Relaxed crystal structures

KPt4As2 (R-3m), relaxed in r2SCAN:
{"group": "R-3m", "cell": {"a": 4.275, "c": 26.613}, "sites": [["K", "3a", 0, 0, 0], ["Pt", "6c", 0, 0, 0.1463], ["Pt", "6c", 0, 0, 0.4314], ["As", "6c", 0, 0, 0.2413]]}

KPt4As2 (Cmmm), relaxed in r2SCAN:
{"group": "Cmmm", "cell": {"a": 3.986, "b": 17.972, "c": 3.942}, "sites": [["K", "2a", 0, 0, 0], ["Pt", "4j", 0, 0.1922, 0.5], ["Pt", "4i", 0, 0.3112, 0], ["As", "4j", 0, 0.3899, 0.5]]}

KIr4As2 (Cmmm), relaxed in r2SCAN:
{"group": "Cmmm", "cell": {"a": 3.944, "b": 18.174, "c": 3.818}, "sites": [["K", "2a", 0, 0, 0], ["Ir", "4j", 0, 0.1937, 0.5], ["Ir", "4i", 0, 0.2986, 0], ["As", "4j", 0, 0.3875, 0.5]]}

NaPt4As2 (Cmmm), relaxed in r2SCAN:
{"group": "Cmmm", "cell": {"a": 3.972, "b": 17.041, "c": 3.923}, "sites": [["Na", "2a", 0, 0, 0], ["Pt", "4j", 0, 0.1887, 0.5], ["Pt", "4i", 0, 0.3147, 0], ["As", "4j", 0, 0.3989, 0.5]]}

NaPt4As2 (Amm2), relaxed in r2SCAN:
{"group": "Amm2", "cell": {"a": 3.963, "b": 3.923, "c": 18.239}, "sites": [["Na", "2b", 0.5, 0, 0.1977], ["Pt", "2a", 0, 0, 0.4429], ["Pt", "2b", 0.5, 0, 0.9375], ["Pt", "2b", 0.5, 0, 0.5568], ["Pt", "2a", 0, 0, 0.0595], ["As", "2b", 0.5, 0, 0.3597], ["As", "2a", 0, 0, 0.6393]]}

KPt4As2 (Amm2), relaxed in r2SCAN:
{"group": "Amm2", "cell": {"a": 3.98, "b": 3.939, "c": 20.015}, "sites": [["K", "2b", 0.5, 0, 0.2105], ["Pt", "2a", 0, 0, 0.4514], ["Pt", "2b", 0.5, 0, 0.9474], ["Pt", "2b", 0.5, 0, 0.555], ["Pt", "2a", 0, 0, 0.0575], ["As", "2b", 0.5, 0, 0.3765], ["As", "2a", 0, 0, 0.6285]]}

KRe4As2 (Cmmm), relaxed in r2SCAN:
{"group": "Cmmm", "cell": {"a": 4.057, "b": 17.653, "c": 3.941}, "sites": [["K", "2a", 0, 0, 0], ["Re", "4j", 0, 0.1953, 0.5], ["Re", "4i", 0, 0.292, 0], ["As", "4j", 0, 0.39, 0.5]]}
